Relaxed surfaces of Pd6Ge2Te (P-62m)

Miller indices refer to the conventional cell with roughly a = 7.0 Å, c = 3.4 Å. A slab's termination, or an adsorbate's site, needn't be the most stable one. Unless it was free, the lattice is the bulk crystal's, which may come from another functional.

A (10-11) slab (12 Ge, 36 Pd and 6 Te atoms), relaxed in RPBE with the first 20 atoms held:
54
Lattice="8.0168 0 0 1.331 13.0268 0 0 0 22.9914" pbc="T T F"
Pd 7.037 5.186 10.044
Pd 3.694 11.699 10.044
Pd 4.497 0.769 10.41
Pd 1.154 7.283 10.41
Pd 7.284 0.894 10.94
Pd 3.941 7.407 10.94
Ge 6.005 3.082 11.012
Ge 2.662 9.595 11.012
Te 1.996 1.025 11.496
Pd 0.746 3.461 11.496
Te 6.67 7.538 11.496
Pd 5.42 9.974 11.496
Ge 2.662 5.481 11.98
Ge 7.336 11.994 11.98
Pd 3.694 3.166 12.051
Pd 8.368 9.679 12.051
Pd 5.42 5.358 12.582
Pd 2.077 11.871 12.582
Pd 8.368 5.869 12.948
Pd 5.025 12.382 12.948
Te 0.719 0.813 7.245
Pd 2.271 11.215 7.675
Pd 3.315 0.126 7.845
Pd 8.025 6.694 7.839
Te 5.353 6.8 8.132
Pd 6.239 0.195 8.211
Pd 2.738 6.678 8.23
Ge 4.77 2.266 8.331
Ge 1.416 8.916 8.29
Pd 7.411 2.76 8.707
Pd 4.049 9.246 8.702
Ge 1.31 4.757 9.03
Ge 6.001 11.291 8.993
Pd 2.283 2.483 9.084
Pd 6.981 8.993 9.137
Pd 4.265 4.514 9.497
Pd 8.608 11.199 9.816
Pd 2.636 8.054 13.205
Pd 5.813 1.196 13.543
Pd 0.588 1.617 13.835
Ge 3.995 10.229 13.904
Pd 5.388 8.167 13.955
Ge 7.454 3.806 14.093
Pd 2.136 4.102 14.294
Pd 6.794 10.708 14.298
Ge 3.993 6.114 14.705
Ge 8.676 12.507 14.657
Pd 5.007 3.738 14.75
Pd 1.525 10.089 14.761
Te 3.366 1.657 14.92
Pd 3.206 12.384 15.116
Pd 6.67 5.988 15.189
Pd 1.593 6.715 15.319
Te 7.614 8.467 15.765

A (10-11) slab (12 Ge, 36 Pd and 6 Te atoms), relaxed in RPBE with the first 33 atoms held:
54
Lattice="8.0168 0 0 1.331 13.0268 0 0 0 22.9914" pbc="T T F"
Te 0.719 0.813 5.995
Pd 2.271 11.215 6.425
Pd 3.315 0.126 6.595
Pd 8.025 6.694 6.589
Te 5.353 6.8 6.882
Pd 6.239 0.195 6.961
Pd 2.738 6.678 6.98
Ge 1.416 8.916 7.04
Ge 4.77 2.266 7.081
Pd 7.411 2.76 7.457
Pd 4.049 9.246 7.452
Ge 6.001 11.291 7.743
Pd 2.283 2.483 7.834
Ge 1.31 4.757 7.78
Pd 6.981 8.993 7.887
Pd 4.265 4.514 8.247
Pd 8.608 11.199 8.566
Pd 7.037 5.186 8.794
Pd 3.694 11.699 8.794
Pd 4.497 0.769 9.16
Pd 1.154 7.283 9.16
Pd 7.284 0.894 9.69
Pd 3.941 7.407 9.69
Ge 6.005 3.082 9.762
Ge 2.662 9.595 9.762
Te 1.996 1.025 10.246
Pd 0.746 3.461 10.246
Te 6.67 7.538 10.246
Pd 5.42 9.974 10.246
Ge 2.662 5.481 10.73
Ge 7.336 11.994 10.73
Pd 3.694 3.166 10.801
Pd 8.368 9.679 10.801
Pd 5.388 5.421 11.243
Pd 2.105 11.845 11.243
Pd 8.385 5.979 11.627
Pd 4.99 12.444 11.652
Pd 2.652 8.097 11.956
Pd 5.787 1.228 12.261
Pd 0.564 1.646 12.559
Ge 3.995 10.272 12.646
Pd 5.392 8.21 12.711
Ge 7.455 3.865 12.767
Pd 2.109 4.149 13.012
Pd 6.769 10.761 13.022
Pd 5.001 3.794 13.432
Ge 3.996 6.163 13.435
Ge 8.674 12.543 13.36
Pd 1.505 10.133 13.487
Te 3.352 1.714 13.66
Pd 3.187 12.425 13.821
Pd 6.69 6.017 13.882
Pd 1.592 6.755 14.05
Te 7.608 8.505 14.5

A (10-11) slab with H added as an adsorbate (12 Ge, 1 H, 36 Pd and 6 Te atoms), relaxed in RPBE with the first 33 atoms held:
55
Lattice="8.0168 0 0 1.331 13.0268 0 0 0 22.9914" pbc="T T F"
Te 0.719 0.813 5.995
Pd 2.271 11.215 6.425
Pd 3.315 0.126 6.595
Pd 8.025 6.694 6.589
Te 5.353 6.8 6.882
Pd 6.239 0.195 6.961
Pd 2.738 6.678 6.98
Ge 1.416 8.916 7.04
Ge 4.77 2.266 7.081
Pd 7.411 2.76 7.457
Pd 4.049 9.246 7.452
Ge 6.001 11.291 7.743
Pd 2.283 2.483 7.834
Ge 1.31 4.757 7.78
Pd 6.981 8.993 7.887
Pd 4.265 4.514 8.247
Pd 8.608 11.199 8.566
Pd 7.037 5.186 8.794
Pd 3.694 11.699 8.794
Pd 4.497 0.769 9.16
Pd 1.154 7.283 9.16
Pd 7.284 0.894 9.69
Pd 3.941 7.407 9.69
Ge 6.005 3.082 9.762
Ge 2.662 9.595 9.762
Te 1.996 1.025 10.246
Pd 0.746 3.461 10.246
Te 6.67 7.538 10.246
Pd 5.42 9.974 10.246
Ge 2.662 5.481 10.73
Ge 7.336 11.994 10.73
Pd 3.694 3.166 10.801
Pd 8.368 9.679 10.801
Pd 5.377 5.428 11.239
Pd 2.121 11.821 11.242
Pd 8.391 5.983 11.622
Pd 4.995 12.453 11.653
Pd 2.666 8.045 11.981
Pd 5.776 1.207 12.309
Pd 0.566 1.6 12.538
Ge 4.004 10.275 12.623
Ge 7.406 3.797 12.664
Pd 5.407 8.233 12.753
Pd 2.056 4.085 13.035
Pd 6.79 10.784 13.025
Pd 4.976 3.779 13.404
Ge 4.061 6.173 13.443
Ge 8.692 12.52 13.356
Pd 1.527 10.093 13.485
Te 3.366 1.667 13.736
Pd 3.195 12.399 13.826
Pd 6.72 5.981 13.871
Pd 1.611 6.685 14.124
H 1.47 5 14.401
Te 7.614 8.506 14.484

A (10-11) slab with H added as an adsorbate (12 Ge, 1 H, 36 Pd and 6 Te atoms), relaxed in RPBE with the first 33 atoms held:
55
Lattice="8.0168 0 0 1.331 13.0268 0 0 0 22.9914" pbc="T T F"
Te 0.719 0.813 5.995
Pd 2.271 11.215 6.425
Pd 3.315 0.126 6.595
Pd 8.025 6.694 6.589
Te 5.353 6.8 6.882
Pd 6.239 0.195 6.961
Pd 2.738 6.678 6.98
Ge 1.416 8.916 7.04
Ge 4.77 2.266 7.081
Pd 7.411 2.76 7.457
Pd 4.049 9.246 7.452
Ge 6.001 11.291 7.743
Pd 2.283 2.483 7.834
Ge 1.31 4.757 7.78
Pd 6.981 8.993 7.887
Pd 4.265 4.514 8.247
Pd 8.608 11.199 8.566
Pd 7.037 5.186 8.794
Pd 3.694 11.699 8.794
Pd 4.497 0.769 9.16
Pd 1.154 7.283 9.16
Pd 7.284 0.894 9.69
Pd 3.941 7.407 9.69
Ge 6.005 3.082 9.762
Ge 2.662 9.595 9.762
Te 1.996 1.025 10.246
Pd 0.746 3.461 10.246
Te 6.67 7.538 10.246
Pd 5.42 9.974 10.246
Ge 2.662 5.481 10.73
Ge 7.336 11.994 10.73
Pd 3.694 3.166 10.801
Pd 8.368 9.679 10.801
Pd 2.125 11.825 11.247
Pd 5.401 5.427 11.271
Pd 8.396 5.984 11.576
Pd 5.025 12.482 11.654
Pd 2.755 8.215 11.978
Pd 5.797 1.32 12.304
Pd 0.6 1.615 12.559
Ge 7.289 3.72 12.564
Ge 4.092 10.283 12.7
Pd 5.461 8.152 12.833
Pd 6.766 10.762 13.025
Pd 2.009 4.2 13.073
Ge 8.682 12.535 13.317
Ge 3.998 6.184 13.421
Pd 4.902 3.848 13.464
Pd 1.51 10.13 13.54
Te 3.311 1.732 13.69
Pd 3.215 12.402 13.814
Pd 6.929 5.855 13.898
Pd 1.625 6.847 14.042
H 0.765 5.334 14.135
Te 7.592 8.55 14.547

A (10-11) slab with H added as an adsorbate (12 Ge, 1 H, 36 Pd and 6 Te atoms), relaxed in RPBE with the first 33 atoms held:
55
Lattice="8.0168 0 0 1.331 13.0268 0 0 0 22.9914" pbc="T T F"
Te 7.614 8.467 5.976
Pd 1.593 6.715 6.422
Pd 6.67 5.988 6.552
Pd 3.206 12.384 6.626
Te 3.366 1.657 6.821
Pd 5.007 3.738 6.991
Ge 3.993 6.114 7.036
Pd 1.525 10.089 6.981
Ge 8.676 12.507 7.084
Pd 2.136 4.102 7.447
Pd 6.794 10.708 7.443
Ge 7.454 3.806 7.649
Pd 5.388 8.167 7.786
Ge 3.995 10.229 7.837
Pd 0.588 1.617 7.906
Pd 5.813 1.196 8.198
Pd 2.636 8.054 8.536
Pd 8.368 5.869 8.794
Pd 5.025 12.382 8.794
Pd 5.42 5.358 9.16
Pd 2.077 11.871 9.16
Pd 3.694 3.166 9.69
Pd 8.368 9.679 9.69
Ge 2.662 5.481 9.762
Ge 7.336 11.994 9.762
Te 1.996 1.025 10.246
Pd 0.746 3.461 10.246
Te 6.67 7.538 10.246
Pd 5.42 9.974 10.246
Ge 6.005 3.082 10.73
Ge 2.662 9.595 10.73
Pd 7.284 0.894 10.801
Pd 3.941 7.407 10.801
Pd 1.161 7.307 11.244
Pd 4.489 0.77 11.255
Pd 3.618 11.749 11.612
Pd 6.938 5.263 11.677
Pd 8.42 11.222 11.953
Pd 4.123 4.61 12.188
Ge 1.302 4.84 12.588
Pd 6.922 8.946 12.632
Pd 2.217 2.512 12.665
Ge 5.92 11.273 12.75
Pd 7.334 2.823 12.999
Pd 4.007 9.297 12.992
Ge 4.698 2.313 13.333
Ge 1.361 8.951 13.398
Pd 6.167 0.262 13.533
Te 5.316 6.807 13.592
Pd 2.678 6.748 13.668
Pd 3.261 0.126 13.827
Pd 8.014 6.636 13.975
Pd 2.218 11.267 13.994
Te 0.66 0.859 14.45
H 1.454 6.483 14.934

A (10-11) slab with H added as an adsorbate (12 Ge, 1 H, 36 Pd and 6 Te atoms), relaxed in RPBE with the first 33 atoms held:
55
Lattice="8.0168 0 0 1.331 13.0268 0 0 0 22.9914" pbc="T T F"
Te 0.719 0.813 5.995
Pd 2.271 11.215 6.425
Pd 3.315 0.126 6.595
Pd 8.025 6.694 6.589
Te 5.353 6.8 6.882
Pd 6.239 0.195 6.961
Pd 2.738 6.678 6.98
Ge 1.416 8.916 7.04
Ge 4.77 2.266 7.081
Pd 7.411 2.76 7.457
Pd 4.049 9.246 7.452
Ge 6.001 11.291 7.743
Pd 2.283 2.483 7.834
Ge 1.31 4.757 7.78
Pd 6.981 8.993 7.887
Pd 4.265 4.514 8.247
Pd 8.608 11.199 8.566
Pd 7.037 5.186 8.794
Pd 3.694 11.699 8.794
Pd 4.497 0.769 9.16
Pd 1.154 7.283 9.16
Pd 7.284 0.894 9.69
Pd 3.941 7.407 9.69
Ge 6.005 3.082 9.762
Ge 2.662 9.595 9.762
Te 1.996 1.025 10.246
Pd 0.746 3.461 10.246
Te 6.67 7.538 10.246
Pd 5.42 9.974 10.246
Ge 2.662 5.481 10.73
Ge 7.336 11.994 10.73
Pd 3.694 3.166 10.801
Pd 8.368 9.679 10.801
Pd 2.111 11.844 11.283
Pd 5.128 5.624 11.451
Pd 8.417 5.968 11.636
Pd 5.022 12.488 11.67
Pd 2.677 8.01 12
Pd 6.582 3.53 12.249
Pd 6.036 0.775 12.536
Ge 3.972 10.334 12.585
Pd 5.467 8.401 12.771
Pd 0.906 1.954 12.954
H 7.131 2.072 13.115
Pd 2.818 4.325 13.134
Pd 6.912 10.91 13.073
Pd 1.613 10.044 13.536
Te 3.582 1.646 13.642
Ge 4.037 6.477 13.607
Ge 8.434 4.404 13.688
Ge 8.932 12.401 13.761
Pd 6.605 6.094 13.912
Pd 3.348 12.443 13.892
Pd 1.532 6.689 14.166
Te 7.621 8.558 14.53

A (10-11) slab (12 Ge, 36 Pd and 6 Te atoms), relaxed in RPBE with the first 33 atoms held:
54
Lattice="8.0168 0 0 1.331 13.0268 0 0 0 22.9914" pbc="T T F"
Te 7.614 8.467 5.976
Pd 1.593 6.715 6.422
Pd 6.67 5.988 6.552
Pd 3.206 12.384 6.626
Te 3.366 1.657 6.821
Pd 5.007 3.738 6.991
Ge 3.993 6.114 7.036
Pd 1.525 10.089 6.981
Ge 8.676 12.507 7.084
Pd 2.136 4.102 7.447
Pd 6.794 10.708 7.443
Ge 7.454 3.806 7.649
Pd 5.388 8.167 7.786
Ge 3.995 10.229 7.837
Pd 0.588 1.617 7.906
Pd 5.813 1.196 8.198
Pd 2.636 8.054 8.536
Pd 8.368 5.869 8.794
Pd 5.025 12.382 8.794
Pd 5.42 5.358 9.16
Pd 2.077 11.871 9.16
Pd 3.694 3.166 9.69
Pd 8.368 9.679 9.69
Ge 2.662 5.481 9.762
Ge 7.336 11.994 9.762
Te 1.996 1.025 10.246
Pd 0.746 3.461 10.246
Te 6.67 7.538 10.246
Pd 5.42 9.974 10.246
Ge 6.005 3.082 10.73
Ge 2.662 9.595 10.73
Pd 7.284 0.894 10.801
Pd 3.941 7.407 10.801
Pd 1.137 7.331 11.234
Pd 4.491 0.746 11.255
Pd 6.975 5.251 11.65
Pd 3.616 11.745 11.624
Pd 8.559 11.204 11.933
Pd 4.224 4.529 12.227
Pd 6.952 8.998 12.605
Pd 2.246 2.493 12.659
Ge 1.268 4.772 12.671
Ge 5.955 11.298 12.7
Pd 7.365 2.815 13.012
Pd 4.027 9.295 13.011
Ge 4.73 2.27 13.359
Pd 2.7 6.716 13.443
Ge 1.386 8.942 13.429
Pd 6.205 0.23 13.499
Te 5.314 6.826 13.607
Pd 3.283 0.122 13.843
Pd 8.001 6.696 13.856
Pd 2.253 11.246 14.042
Te 0.68 0.844 14.466
